Relaxed structures from a DFT study of the reaction Si-H* + Mo(NtBu)2(NMe2)2 → Si-Mo(NtBu)2(NMe2)* + HNMe2 (ligand exchange on a hydrogen-ended surface) on Si(100)-(2×1), with one H on each dimer atom

They can include metastable forms and reference structures, such as a clean host or a free molecule. Learned potentials proposed many of the starting structures, and made any amorphous part.

A slab (C12H54MoN4Si56), relaxed in r2SCAN+rVV10 with the first 32 atoms held:
127
Lattice="10.8715 0 0 0 10.8715 0 0 0 32.5" pbc="T T F"
H 0.806 0.806 6.005
H 6.239 0.804 6
H 1.912 1.912 6.005
H 7.35 1.914 6
H 3.524 3.524 6.005
H 8.957 3.522 6
H 4.63 4.63 6.005
H 10.068 4.632 6
H 0.804 6.239 6
H 6.242 6.242 6.005
H 7.348 7.348 6.005
H 1.914 7.35 6
H 3.522 8.957 6
H 8.959 8.959 6.005
H 4.632 10.068 6
H 10.066 10.066 6.005
Si 0 0 6.928
Si 5.436 0 6.928
Si 2.718 2.718 6.928
Si 8.154 2.718 6.928
Si 0 5.436 6.928
Si 5.436 5.436 6.928
Si 2.718 8.154 6.928
Si 8.154 8.154 6.928
Si 4.077 1.359 8.287
Si 9.513 1.359 8.287
Si 1.359 4.077 8.287
Si 6.795 4.077 8.287
Si 4.077 6.795 8.287
Si 9.513 6.795 8.287
Si 1.359 9.513 8.287
Si 6.795 9.513 8.287
Si 8.132 0.025 9.644
Si 5.464 2.691 9.64
Si 10.847 2.741 9.645
Si 8.177 5.412 9.645
Si 2.695 5.459 9.642
Si 0.019 8.134 9.643
Si 5.413 8.175 9.644
Si 2.74 10.849 9.644
Si 1.355 1.357 10.919
Si 4.081 4.073 10.906
Si 6.796 6.795 10.92
Si 9.512 9.518 10.922
Si 6.802 1.363 11.087
Si 9.51 4.074 11.089
Si 1.351 6.793 11.078
Si 4.079 9.514 11.083
Si 10.869 0.003 12.246
Si 2.72 2.72 12.22
Si 5.441 5.421 12.225
Si 8.148 8.163 12.236
Si 5.443 0.003 12.48
Si 8.159 2.717 12.503
Si 10.867 5.436 12.485
Si 2.709 8.153 12.471
Si 4.005 1.439 13.707
Si 1.439 3.998 13.715
Si 6.719 4.154 13.744
Si 4.141 6.707 13.688
Si 9.431 6.878 13.722
Si 6.869 9.447 13.738
Si 1.285 9.584 13.728
Si 9.594 1.282 13.755
Si 2.234 0.499 14.933
Si 0.538 2.205 14.946
Si 4.916 3.224 14.941
Si 3.221 4.933 14.934
Si 7.626 5.974 14.937
Si 5.905 7.65 14.911
Si 10.367 8.656 14.949
Si 8.663 10.361 14.973
H 2.643 0.125 16.319
H 0.223 2.601 16.347
H 5.263 2.827 16.337
H 2.845 5.322 16.326
H 7.996 5.662 16.346
H 5.457 7.981 16.291
H 10.751 8.26 16.337
H 8.305 10.728 16.377
H 7.615 2.625 16.932
H 5.901 10.433 16.864
H 8.91 3.823 17.13
H 9.185 2.129 17.581
C 8.45 2.934 17.566
H 7.471 8.534 17.567
H 10.724 10.728 17.724
C 5.605 10.507 17.924
H 4.699 9.895 18.047
H 5.354 0.673 18.136
H 6 3.904 18.387
H 1.462 10.828 18.464
C 0.403 0.183 18.61
H 7.195 5.199 18.576
H 6.153 8.012 18.632
C 7.03 8.671 18.57
H 0.29 1.264 18.707
H 10.388 8.468 18.828
N 6.662 10.052 18.8
C 7.965 3.211 18.993
C 6.84 4.252 18.991
H 7.761 8.338 19.306
N 7.456 1.978 19.541
H 9.527 4.647 19.459
H 1.113 8.579 19.59
C 0.055 8.827 19.707
H 9.932 2.965 19.864
C 9.132 3.707 19.854
C 10.742 10.343 19.857
H 6.486 4.429 20.008
N 9.34 10.614 20.016
Mo 7.683 0.311 20.055
H 10.542 8.308 20.586
H 8.802 3.868 20.881
H 1.683 10.641 21.015
C 0.613 10.843 21.102
H 0.467 1.047 21.22
H 5.724 1.79 21.771
N 7.03 0.158 21.904
H 0.233 10.345 21.995
H 8.256 9.397 22.382
C 6.03 1.028 22.486
H 5.139 0.46 22.788
C 7.486 10.021 22.836
H 6.659 9.37 23.154
H 6.42 1.529 23.384
H 7.906 10.483 23.741

A slab (C12H54MoN4Si56), relaxed in r2SCAN+rVV10 with the first 32 atoms held:
127
Lattice="10.8715 0 0 0 10.8715 0 0 0 32.5" pbc="T T F"
H 0.806 0.806 6.005
H 6.239 0.804 6
H 1.912 1.912 6.005
H 7.35 1.914 6
H 3.524 3.524 6.005
H 8.957 3.522 6
H 4.63 4.63 6.005
H 10.068 4.632 6
H 0.804 6.239 6
H 6.242 6.242 6.005
H 7.348 7.348 6.005
H 1.914 7.35 6
H 3.522 8.957 6
H 8.959 8.959 6.005
H 4.632 10.068 6
H 10.066 10.066 6.005
Si 0 0 6.928
Si 5.436 0 6.928
Si 2.718 2.718 6.928
Si 8.154 2.718 6.928
Si 0 5.436 6.928
Si 5.436 5.436 6.928
Si 2.718 8.154 6.928
Si 8.154 8.154 6.928
Si 4.077 1.359 8.287
Si 9.513 1.359 8.287
Si 1.359 4.077 8.287
Si 6.795 4.077 8.287
Si 4.077 6.795 8.287
Si 9.513 6.795 8.287
Si 1.359 9.513 8.287
Si 6.795 9.513 8.287
Si 8.131 0.026 9.645
Si 5.463 2.692 9.642
Si 10.846 2.739 9.643
Si 8.176 5.412 9.644
Si 2.696 5.46 9.642
Si 0.02 8.134 9.644
Si 5.412 8.176 9.642
Si 2.741 10.849 9.644
Si 1.354 1.356 10.918
Si 4.082 4.076 10.911
Si 6.792 6.794 10.917
Si 9.512 9.519 10.923
Si 6.8 1.363 11.089
Si 9.507 4.07 11.085
Si 1.355 6.796 11.079
Si 4.081 9.515 11.083
Si -0.001 0.003 12.248
Si 2.719 2.72 12.219
Si 5.441 5.428 12.234
Si 8.144 8.161 12.229
Si 5.442 0.003 12.486
Si 8.155 2.716 12.506
Si 10.866 5.432 12.473
Si 2.716 8.156 12.474
Si 4.001 1.441 13.71
Si 1.435 4.001 13.708
Si 6.717 4.154 13.75
Si 4.146 6.717 13.705
Si 9.429 6.87 13.703
Si 6.873 9.443 13.738
Si 1.289 9.584 13.73
Si 9.592 1.279 13.755
Si 2.228 0.505 14.939
Si 0.532 2.213 14.941
Si 4.904 3.234 14.942
Si 3.211 4.94 14.931
Si 7.637 5.972 14.939
Si 5.92 7.651 14.931
Si 10.372 8.635 14.932
Si 8.678 10.343 14.965
H 2.63 0.146 16.332
H 0.208 2.622 16.339
H 5.228 2.851 16.346
H 2.829 5.32 16.324
H 8.024 5.656 16.347
H 5.512 7.989 16.325
H 10.74 8.207 16.312
H 8.334 10.682 16.375
H 8.087 3.484 16.667
H 7.289 1.938 17.029
H 9.048 2.066 17.138
C 8.112 2.598 17.307
H 7.937 8.478 17.349
H 6.112 10.172 17.35
H 0.527 9.935 17.784
H 6.59 4.602 18.444
C 6.118 10.087 18.448
H 0.553 1.459 18.493
C 7.917 8.497 18.453
H 2.108 9.65 18.534
H 9.113 4.842 18.619
H 5.398 9.3 18.717
C 1.029 9.649 18.71
H 5.832 3.039 18.801
C 8.002 2.987 18.785
H 7.257 7.676 18.771
H 8.924 8.297 18.816
H 5.763 0.159 18.864
N 7.443 9.772 18.941
H 10.118 3.421 18.959
H 0.719 8.636 18.972
C 6.668 3.695 19.051
H 2.144 1.243 19.248
C 9.164 3.903 19.177
C 1.065 1.179 19.415
N 8.035 1.769 19.548
C 0.666 10.632 19.826
N 10.116 10.555 20.043
Mo 8.423 0.153 20.112
H 6.588 3.973 20.103
H 0.787 1.892 20.194
H 9.126 4.128 20.244
H 2.461 10.277 20.997
C 1.376 10.239 21.127
H 1.096 9.227 21.421
H 1.095 0.051 21.93
H 6.454 1.604 21.873
N 7.834 0.031 21.982
H 9.161 9.346 22.44
C 6.83 0.877 22.591
C 8.387 9.945 22.917
H 5.982 0.282 22.96
H 7.609 9.267 23.296
H 7.246 1.421 23.452
H 8.83 10.456 23.785

A slab (C12H54MoN4Si56), relaxed in r2SCAN+rVV10 with the first 32 atoms held:
127
Lattice="10.8715 0 0 0 10.8715 0 0 0 32.5" pbc="T T F"
H 0.806 0.806 6.005
H 6.239 0.804 6
H 1.912 1.912 6.005
H 7.35 1.914 6
H 3.524 3.524 6.005
H 8.957 3.522 6
H 4.63 4.63 6.005
H 10.068 4.632 6
H 0.804 6.239 6
H 6.242 6.242 6.005
H 7.348 7.348 6.005
H 1.914 7.35 6
H 3.522 8.957 6
H 8.959 8.959 6.005
H 4.632 10.068 6
H 10.066 10.066 6.005
Si 0 0 6.928
Si 5.436 0 6.928
Si 2.718 2.718 6.928
Si 8.154 2.718 6.928
Si 0 5.436 6.928
Si 5.436 5.436 6.928
Si 2.718 8.154 6.928
Si 8.154 8.154 6.928
Si 4.077 1.359 8.287
Si 9.513 1.359 8.287
Si 1.359 4.077 8.287
Si 6.795 4.077 8.287
Si 4.077 6.795 8.287
Si 9.513 6.795 8.287
Si 1.359 9.513 8.287
Si 6.795 9.513 8.287
Si 8.131 0.025 9.643
Si 5.462 2.694 9.645
Si 10.845 2.742 9.642
Si 8.177 5.411 9.644
Si 2.697 5.458 9.642
Si 0.022 8.132 9.644
Si 5.414 8.174 9.643
Si 2.741 10.849 9.642
Si 1.355 1.359 10.913
Si 4.081 4.078 10.917
Si 6.796 6.792 10.92
Si 9.512 9.516 10.918
Si 6.802 1.363 11.088
Si 9.506 4.071 11.087
Si 1.357 6.791 11.08
Si 4.082 9.514 11.08
Si 10.868 0.005 12.235
Si 2.712 2.72 12.221
Si 5.442 5.431 12.241
Si 8.153 8.157 12.232
Si 5.444 0.001 12.481
Si 8.156 2.715 12.507
Si 10.867 5.43 12.479
Si 2.72 8.153 12.471
Si 3.996 1.435 13.703
Si 1.427 3.995 13.718
Si 4.153 6.725 13.716
Si 9.436 6.867 13.716
Si 6.879 9.443 13.73
Si 1.285 9.582 13.709
Si 9.599 1.28 13.751
Si 6.714 4.149 13.753
Si 2.223 0.492 14.924
Si 4.89 3.229 14.936
Si 3.209 4.941 14.924
Si 7.642 5.961 14.945
Si 5.936 7.658 14.94
Si 10.377 8.646 14.933
Si 0.532 2.203 14.962
Si 8.68 10.347 14.957
H 7.643 2.155 16.16
H 2.633 0.08 16.297
H 5.186 2.842 16.344
H 2.848 5.321 16.322
H 8.03 5.632 16.347
H 5.558 8.032 16.336
H 10.76 8.262 16.324
H 0.206 2.59 16.365
H 8.338 10.69 16.367
H 8.939 3.189 16.794
C 7.997 2.703 17.048
H 7.252 3.483 17.263
H 10.456 5.505 17.388
H 6.522 0.589 17.658
H 1.194 5.104 18.008
N 8.158 1.808 18.171
C 0.265 5.631 18.234
H 0.841 9.823 18.221
H 2.42 0.762 18.304
H 0.487 6.696 18.346
C 6.907 1.161 18.516
H 1.866 2.394 18.732
N 0.393 0.91 18.836
H 6.137 1.899 18.786
H 10.073 10.051 18.837
C 1.771 1.336 18.977
H 8.492 5.637 18.962
C 0.244 10.347 18.98
N 10.258 3.672 19.31
H 7.046 0.479 19.353
Mo 9.71 2.013 19.375
C 10.509 5.074 19.518
C 9.179 5.78 19.799
H 9.34 6.852 19.939
H 2.148 1.183 20.001
H 0.567 9.992 19.972
H 1.536 4.732 20.504
C 0.6 5.261 20.694
H 8.717 5.373 20.7
H 0.823 6.321 20.839
N 9.166 1.477 20.958
H 0.16 4.867 21.61
H 6.973 0.506 22.097
H 6.911 2.275 22.122
C 8.903 1.457 22.37
H 9.166 10.181 22.5
C 7.383 1.399 22.569
H 9.02 3.608 22.582
H 10.639 0.239 22.813
H 10.55 2.768 22.874
C 9.56 0.21 22.974
C 9.47 2.719 23.026
H 7.14 1.373 23.634
H 9.368 0.154 24.048
H 9.267 2.721 24.1

A slab (C12H54MoN4Si56), relaxed in r2SCAN+rVV10 with the first 32 atoms held:
127
Lattice="10.8715 0 0 0 10.8715 0 0 0 32.5" pbc="T T F"
H 0.806 0.806 6.006
H 6.239 0.804 6
H 1.912 1.912 6.006
H 7.35 1.914 6
H 3.524 3.524 6.006
H 8.957 3.522 6
H 4.63 4.63 6.006
H 10.068 4.632 6
H 0.804 6.239 6
H 6.242 6.242 6.006
H 7.348 7.348 6.006
H 1.914 7.35 6
H 3.522 8.957 6
H 8.959 8.959 6.006
H 4.632 10.068 6
H 10.066 10.066 6.006
Si 0 0 6.928
Si 5.436 0 6.928
Si 2.718 2.718 6.928
Si 8.154 2.718 6.928
Si 0 5.436 6.928
Si 5.436 5.436 6.928
Si 2.718 8.154 6.928
Si 8.154 8.154 6.928
Si 4.077 1.359 8.287
Si 9.513 1.359 8.287
Si 1.359 4.077 8.287
Si 6.795 4.077 8.287
Si 4.077 6.795 8.287
Si 9.513 6.795 8.287
Si 1.359 9.513 8.287
Si 6.795 9.513 8.287
Si 8.13 0.025 9.643
Si 5.463 2.691 9.641
Si 10.848 2.741 9.645
Si 8.177 5.413 9.645
Si 2.696 5.458 9.643
Si 0.021 8.134 9.644
Si 5.413 8.177 9.645
Si 2.741 10.848 9.644
Si 1.358 1.358 10.919
Si 4.082 4.073 10.91
Si 6.796 6.797 10.919
Si 9.509 9.516 10.919
Si 6.796 1.358 11.088
Si 9.512 4.077 11.086
Si 1.357 6.797 11.079
Si 4.077 9.514 11.086
Si 10.866 0.003 12.237
Si 2.726 2.714 12.226
Si 5.44 5.428 12.227
Si 8.15 8.16 12.238
Si 5.438 -0.001 12.49
Si 8.155 2.717 12.491
Si 0 5.441 12.481
Si 2.713 8.153 12.481
Si 9.589 1.286 13.739
Si 4.003 1.434 13.728
Si 1.444 4.005 13.707
Si 6.72 4.152 13.729
Si 4.149 6.71 13.708
Si 9.437 6.878 13.724
Si 6.868 9.438 13.74
Si 1.276 9.587 13.725
Si 2.205 0.508 14.935
Si 0.524 2.221 14.93
Si 4.929 3.224 14.944
Si 3.225 4.929 14.938
Si 7.646 5.95 14.936
Si 5.932 7.632 14.931
Si 10.359 8.666 14.954
Si 8.655 10.372 14.965
H 2.54 0.133 16.338
H 0.208 2.625 16.328
H 5.31 2.842 16.336
H 2.834 5.317 16.326
H 8.021 5.616 16.34
H 5.526 7.949 16.328
H 10.741 8.28 16.346
H 8.271 10.76 16.357
H 8.563 2.572 16.488
H 5.564 10.49 16.468
H 4.632 0.769 17.445
H 7.412 3.523 17.445
C 8.382 3.031 17.475
C 5.125 10.67 17.465
H 9.161 3.795 17.62
H 4.366 9.891 17.626
H 5.129 4.798 17.818
H 10.082 0.924 17.889
H 3.338 2.997 17.876
H 7.234 8.954 17.869
N 8.419 2.057 18.54
N 6.12 10.635 18.511
C 6.657 9.309 18.736
C 9.739 1.506 18.758
H 10.474 2.309 18.92
C 5.019 4.927 18.897
H 5.846 8.585 18.904
C 3.242 3.146 18.954
H 2.464 3.893 19.131
H 4.279 5.711 19.076
N 5.572 2.609 19.268
H 5.979 5.249 19.306
Mo 6.805 1.365 19.423
H 2.933 2.202 19.407
H 9.739 0.851 19.629
C 4.578 3.61 19.552
H 7.313 9.308 19.605
N 7.279 0.863 21.041
C 4.438 3.803 21.063
H 3.672 4.55 21.287
H 4.16 2.862 21.54
H 5.386 4.138 21.487
H 8.339 9.668 22.341
H 9.448 0.174 22.431
C 7.35 0.724 22.471
H 5.834 10.047 22.512
H 5.204 0.813 22.739
H 8.528 2.525 22.715
C 8.505 10.642 22.804
H 6.782 2.772 22.875
C 6.028 0.141 22.982
C 7.605 2.094 23.106
H 8.589 10.504 23.884
H 6.062 0.003 24.065
H 7.691 2.005 24.191

A slab (C10H47MoN3Si56), relaxed in r2SCAN+rVV10 with the first 32 atoms held:
117
Lattice="10.8715 0 0 0 10.8715 0 0 0 32.5" pbc="T T F"
H 0.806 0.806 6.005
H 6.239 0.804 6
H 1.912 1.912 6.005
H 7.35 1.914 6
H 3.524 3.524 6.005
H 8.957 3.522 6
H 4.63 4.63 6.005
H 10.068 4.632 6
H 0.804 6.239 6
H 6.242 6.242 6.005
H 7.348 7.348 6.005
H 1.914 7.35 6
H 3.522 8.957 6
H 8.959 8.959 6.005
H 4.632 10.068 6
H 10.066 10.066 6.005
Si 0 0 6.928
Si 5.436 0 6.928
Si 2.718 2.718 6.928
Si 8.154 2.718 6.928
Si 0 5.436 6.928
Si 5.436 5.436 6.928
Si 2.718 8.154 6.928
Si 8.154 8.154 6.928
Si 4.077 1.359 8.287
Si 9.513 1.359 8.287
Si 1.359 4.077 8.287
Si 6.795 4.077 8.287
Si 4.077 6.795 8.287
Si 9.513 6.795 8.287
Si 1.359 9.513 8.287
Si 6.795 9.513 8.287
Si 8.132 0.026 9.643
Si 5.463 2.692 9.642
Si 10.845 2.739 9.641
Si 8.176 5.414 9.649
Si 2.696 5.46 9.641
Si 0.02 8.132 9.643
Si 5.412 8.174 9.642
Si 2.744 10.847 9.645
Si 1.351 1.355 10.913
Si 4.081 4.077 10.91
Si 6.792 6.801 10.925
Si 9.512 9.517 10.919
Si 6.801 1.362 11.087
Si 9.509 4.068 11.087
Si 1.356 6.793 11.078
Si 4.084 9.51 11.086
Si 2.709 2.723 12.211
Si 5.443 5.425 12.235
Si 8.14 8.179 12.238
Si 10.87 10.87 12.241
Si 8.161 2.708 12.506
Si 10.867 5.433 12.475
Si 2.715 8.15 12.476
Si 5.452 10.867 12.485
Si 3.995 1.432 13.681
Si 1.436 4.002 13.716
Si 6.72 4.145 13.746
Si 4.151 6.715 13.708
Si 9.427 6.877 13.695
Si 1.278 9.574 13.727
Si 9.589 1.258 13.751
Si 6.903 9.478 13.769
Si 2.226 0.501 14.916
Si 0.525 2.202 14.929
Si 4.906 3.205 14.921
Si 3.225 4.928 14.934
Si 7.638 5.97 14.928
Si 5.931 7.665 14.915
Si 10.34 8.656 14.927
Si 8.669 10.401 15.081
H 2.642 0.148 16.31
H 0.187 2.566 16.335
H 5.229 2.759 16.305
H 2.851 5.302 16.333
H 8.024 5.656 16.336
H 5.518 8.002 16.309
H 10.732 8.178 16.281
H 9.159 3.834 17.235
H 6.642 3.973 17.492
Mo 8.323 10.821 17.64
H 1.411 9.391 17.67
H 5.381 0.213 18.031
N 7.89 1.613 17.997
H 4.819 9.405 17.984
H 1.132 1.003 18.224
N 6.891 9.638 18.235
C 9.214 3.634 18.305
H 6.422 7.594 18.347
N 9.835 10.313 18.357
H 10.129 3.074 18.499
C 6.724 3.675 18.536
C 5.528 10.094 18.458
H 8.135 7.981 18.58
H 0.543 8.177 18.619
C 1.059 9.137 18.671
C 7.988 2.841 18.759
H 5.832 3.105 18.803
H 9.264 4.59 18.833
C 7.119 8.314 18.789
C 0.864 0.696 19.236
H 6.761 4.578 19.151
C 0.125 10.227 19.207
H 1.925 9.035 19.33
H 5.3 10.128 19.532
H 0.237 1.47 19.68
H 1.778 0.61 19.828
H 6.958 8.317 19.876
C 8.106 2.48 20.244
H 9.006 1.89 20.421
H 7.241 1.895 20.561
H 10.008 8.887 20.598
C 10.521 9.849 20.616
H 8.157 3.388 20.85
H 9.832 10.601 21.002
H 0.504 9.776 21.293

A slab (C10H47MoN3Si56), relaxed in r2SCAN+rVV10 with the first 32 atoms held:
117
Lattice="10.8715 0 0 0 10.8715 0 0 0 32.5" pbc="T T F"
H 0.806 0.806 6.005
H 6.239 0.804 6
H 1.912 1.912 6.005
H 7.35 1.914 6
H 3.524 3.524 6.005
H 8.957 3.522 6
H 4.63 4.63 6.005
H 10.068 4.632 6
H 0.804 6.239 6
H 6.242 6.242 6.005
H 7.348 7.348 6.005
H 1.914 7.35 6
H 3.522 8.957 6
H 8.959 8.959 6.005
H 4.632 10.068 6
H 10.066 10.066 6.005
Si 0 0 6.928
Si 5.436 0 6.928
Si 2.718 2.718 6.928
Si 8.154 2.718 6.928
Si 0 5.436 6.928
Si 5.436 5.436 6.928
Si 2.718 8.154 6.928
Si 8.154 8.154 6.928
Si 4.077 1.359 8.287
Si 9.513 1.359 8.287
Si 1.359 4.077 8.287
Si 6.795 4.077 8.287
Si 4.077 6.795 8.287
Si 9.513 6.795 8.287
Si 1.359 9.513 8.287
Si 6.795 9.513 8.287
Si 8.129 0.026 9.641
Si 5.462 2.691 9.642
Si 10.846 2.742 9.642
Si 8.175 5.414 9.649
Si 2.697 5.458 9.64
Si 0.02 8.132 9.641
Si 5.414 8.175 9.644
Si 2.743 10.848 9.646
Si 1.354 1.358 10.914
Si 4.081 4.075 10.911
Si 6.795 6.8 10.927
Si 9.509 9.515 10.913
Si 6.798 1.359 11.087
Si 9.508 4.069 11.088
Si 1.357 6.793 11.074
Si 4.086 9.513 11.087
Si 10.86 0.004 12.229
Si 2.716 2.72 12.221
Si 5.44 5.427 12.235
Si 8.146 8.176 12.242
Si 8.157 2.706 12.501
Si 10.869 5.437 12.474
Si 2.716 8.151 12.471
Si 5.452 10.868 12.494
Si 9.576 1.252 13.748
Si 4 1.432 13.706
Si 1.433 4.003 13.712
Si 6.72 4.145 13.741
Si 4.149 6.716 13.71
Si 9.437 6.881 13.705
Si 1.274 9.582 13.701
Si 6.901 9.466 13.77
Si 2.205 0.502 14.906
Si 0.513 2.2 14.912
Si 4.907 3.22 14.935
Si 3.217 4.933 14.934
Si 7.647 5.961 14.925
Si 5.94 7.65 14.915
Si 10.353 8.672 14.924
Si 8.646 10.402 15.088
H 2.557 0.14 16.31
H 0.188 2.542 16.324
H 5.24 2.818 16.332
H 2.84 5.309 16.332
H 8.024 5.639 16.334
H 5.557 7.979 16.317
H 10.814 8.21 16.267
H 4.599 9.833 17.145
H 9.609 4.062 17.256
H 7.12 3.652 17.381
Mo 8.522 10.805 17.677
H 4.765 0.605 17.774
N 8.762 1.629 18.058
C 4.63 10.43 18.056
H 1.189 9.717 18.165
N 7.016 10.12 18.244
H 0.506 0.473 18.32
C 9.675 3.863 18.326
C 7.209 3.461 18.45
H 5.626 7.865 18.447
N 9.985 9.776 18.441
H 10.668 3.464 18.542
H 10.607 7.774 18.527
H 3.672 10.327 18.573
H 6.42 2.764 18.738
H 8.863 8.026 18.724
C 0.435 10.321 18.687
C 8.587 2.878 18.764
H 9.554 4.809 18.86
H 7.06 4.404 18.983
C 9.845 8.43 18.965
C 5.775 9.97 18.962
C 5.606 8.493 19.338
H 0.673 10.305 19.76
H 4.654 8.341 19.851
H 5.9 1.007 19.981
H 6.413 8.179 20.003
H 9.981 8.422 20.056
C 5.81 10.822 20.234
C 8.727 2.599 20.266
H 9.705 2.162 20.478
H 7.958 1.902 20.598
H 8.629 3.529 20.831
H 4.891 10.678 20.806
H 6.659 10.539 20.859

A slab (C10H47MoN3Si56), relaxed in r2SCAN+rVV10 with the first 32 atoms held:
117
Lattice="10.8715 0 0 0 10.8715 0 0 0 32.5" pbc="T T F"
H 0.806 0.806 6.005
H 6.239 0.804 6
H 1.912 1.912 6.005
H 7.35 1.914 6
H 3.524 3.524 6.005
H 8.957 3.522 6
H 4.63 4.63 6.005
H 10.068 4.632 6
H 0.804 6.239 6
H 6.242 6.242 6.005
H 7.348 7.348 6.005
H 1.914 7.35 6
H 3.522 8.957 6
H 8.959 8.959 6.005
H 4.632 10.068 6
H 10.066 10.066 6.005
Si 0 0 6.928
Si 5.436 0 6.928
Si 2.718 2.718 6.928
Si 8.154 2.718 6.928
Si 0 5.436 6.928
Si 5.436 5.436 6.928
Si 2.718 8.154 6.928
Si 8.154 8.154 6.928
Si 4.077 1.359 8.287
Si 9.513 1.359 8.287
Si 1.359 4.077 8.287
Si 6.795 4.077 8.287
Si 4.077 6.795 8.287
Si 9.513 6.795 8.287
Si 1.359 9.513 8.287
Si 6.795 9.513 8.287
Si 8.128 0.021 9.643
Si 5.462 2.69 9.642
Si 10.851 2.742 9.642
Si 8.178 5.41 9.645
Si 2.693 5.458 9.641
Si 0.021 8.133 9.643
Si 5.414 8.18 9.641
Si 2.74 10.849 9.649
Si 1.353 1.361 10.924
Si 4.076 4.072 10.909
Si 6.799 6.801 10.913
Si 9.508 9.513 10.919
Si 6.792 1.352 11.087
Si 9.515 4.069 11.086
Si 1.36 6.798 11.078
Si 4.086 9.516 11.087
Si 10.847 0.013 12.238
Si 2.728 2.711 12.235
Si 5.429 5.443 12.211
Si 8.156 8.154 12.241
Si 8.158 2.701 12.485
Si 0.003 5.438 12.476
Si 2.72 8.158 12.475
Si 5.446 10.863 12.505
Si 4.008 1.434 13.745
Si 1.438 4.002 13.709
Si 6.72 4.157 13.682
Si 4.15 6.717 13.715
Si 9.451 6.874 13.728
Si 1.277 9.598 13.696
Si 9.548 1.25 13.768
Si 6.894 9.434 13.75
Si 2.185 0.516 14.929
Si 0.488 2.222 14.917
Si 4.947 3.247 14.923
Si 3.224 4.929 14.935
Si 7.651 5.927 14.916
Si 5.951 7.628 14.928
Si 10.37 8.685 14.925
Si 8.624 10.354 15.077
H 2.506 0.13 16.336
H 0.147 2.636 16.31
H 5.39 2.92 16.307
H 2.847 5.306 16.333
H 8.002 5.509 16.309
H 5.585 7.965 16.334
H 10.848 8.296 16.281
H 4.349 9.899 17.246
H 4.202 1.528 17.541
H 9.608 6.691 17.631
Mo 8.223 10.666 17.642
N 6.579 0.287 18.011
H 9.758 3.245 18.114
N 9.463 1.171 18.25
H 8.063 2.734 18.202
H 7.12 6.951 18.229
H 0.655 1.563 18.279
N 8.673 9.127 18.34
C 4.565 9.823 18.312
H 0.219 10.727 18.447
H 5.135 8.909 18.48
C 4.515 1.438 18.581
C 9.065 2.531 18.574
C 9.869 7.038 18.631
H 10.826 7.558 18.575
C 10.804 0.869 18.724
C 5.355 0.173 18.78
H 5.085 2.329 18.848
H 3.617 9.754 18.852
H 3.621 1.392 19.209
C 7.444 7.217 19.236
C 8.78 7.964 19.185
H 9.979 6.168 19.284
H 9.087 2.694 19.66
H 6.675 7.838 19.697
H 10.862 0.972 19.816
H 7.546 6.301 19.823
C 5.726 0.032 20.26
H 6.331 10.01 20.414
H 6.3 0.9 20.593
C 9.178 8.44 20.589
H 10.136 8.961 20.553
H 4.823 10.826 20.871
H 8.427 9.123 20.988
H 9.27 7.585 21.263

A slab (C10H47MoN3Si56), relaxed in r2SCAN+rVV10 with the first 32 atoms held:
117
Lattice="10.8715 0 0 0 10.8715 0 0 0 32.5" pbc="T T F"
H 0.806 0.806 6.006
H 6.239 0.804 6
H 1.912 1.912 6.006
H 7.35 1.914 6
H 3.524 3.524 6.006
H 8.957 3.522 6
H 4.63 4.63 6.006
H 10.068 4.632 6
H 0.804 6.239 6
H 6.242 6.242 6.006
H 7.348 7.348 6.006
H 1.914 7.35 6
H 3.522 8.957 6
H 8.959 8.959 6.006
H 4.632 10.068 6
H 10.066 10.066 6.006
Si 0 0 6.928
Si 5.436 0 6.928
Si 2.718 2.718 6.928
Si 8.154 2.718 6.928
Si 0 5.436 6.928
Si 5.436 5.436 6.928
Si 2.718 8.154 6.928
Si 8.154 8.154 6.928
Si 4.077 1.359 8.287
Si 9.513 1.359 8.287
Si 1.359 4.077 8.287
Si 6.795 4.077 8.287
Si 4.077 6.795 8.287
Si 9.513 6.795 8.287
Si 1.359 9.513 8.287
Si 6.795 9.513 8.287
Si 8.13 0.022 9.645
Si 5.462 2.691 9.641
Si 10.848 2.741 9.642
Si 8.177 5.413 9.648
Si 2.691 5.462 9.64
Si 0.02 8.133 9.642
Si 5.416 8.178 9.643
Si 2.744 10.848 9.647
Si 1.353 1.356 10.916
Si 4.076 4.076 10.904
Si 6.801 6.804 10.923
Si 9.51 9.511 10.922
Si 6.794 1.356 11.087
Si 9.51 4.069 11.086
Si 1.355 6.799 11.08
Si 4.09 9.516 11.088
Si 10.861 0.003 12.236
Si 2.719 2.718 12.218
Si 5.43 5.438 12.215
Si 8.154 8.164 12.254
Si 8.158 2.702 12.492
Si 10.865 5.439 12.477
Si 2.719 8.16 12.474
Si 5.454 10.865 12.505
Si 3.996 1.434 13.714
Si 1.434 4.003 13.701
Si 6.712 4.152 13.7
Si 4.151 6.723 13.707
Si 9.439 6.87 13.735
Si 1.283 9.592 13.713
Si 9.572 1.251 13.751
Si 6.909 9.457 13.775
Si 2.199 0.519 14.93
Si 0.491 2.227 14.917
Si 4.914 3.239 14.909
Si 3.215 4.938 14.923
Si 7.629 5.937 14.926
Si 5.932 7.655 14.931
Si 10.379 8.663 14.943
Si 8.677 10.37 15.084
H 2.595 0.131 16.32
H 0.091 2.651 16.288
H 5.285 2.872 16.306
H 2.843 5.307 16.324
H 7.982 5.501 16.311
H 5.515 8.026 16.316
H 10.827 8.254 16.308
H 9.149 6.764 17.692
Mo 8.379 10.713 17.65
H 4.844 1.221 17.781
H 1.487 1.586 17.867
H 6.618 6.823 17.938
H 5.447 10.437 17.962
N 6.919 1.063 18.073
H 6.399 3.1 18.069
N 9.863 0.53 18.282
C 5.565 0.589 18.314
H 8.121 2.766 18.327
N 8.015 9.119 18.28
H 1.238 9.956 18.279
C 7.113 2.423 18.551
H 0.445 2.729 18.725
C 9.223 7.058 18.739
C 1.004 1.797 18.82
H 10.167 7.585 18.877
C 6.726 7.18 18.961
C 8.041 7.95 19.129
C 0.079 0.647 19.23
H 5.874 7.82 19.195
C 0.871 10.211 19.275
H 5.322 0.63 19.385
H 9.23 6.154 19.353
H 1.778 1.931 19.58
H 6.947 2.479 19.636
H 6.711 6.318 19.633
H 0.239 9.396 19.628
H 1.726 10.307 19.949
C 10.343 0.959 20.604
H 9.796 1.903 20.568
C 8.183 8.404 20.586
H 9.13 8.925 20.731
H 9.651 0.173 20.905
H 7.369 9.079 20.856
H 8.158 7.539 21.252
H 0.26 1.042 21.355
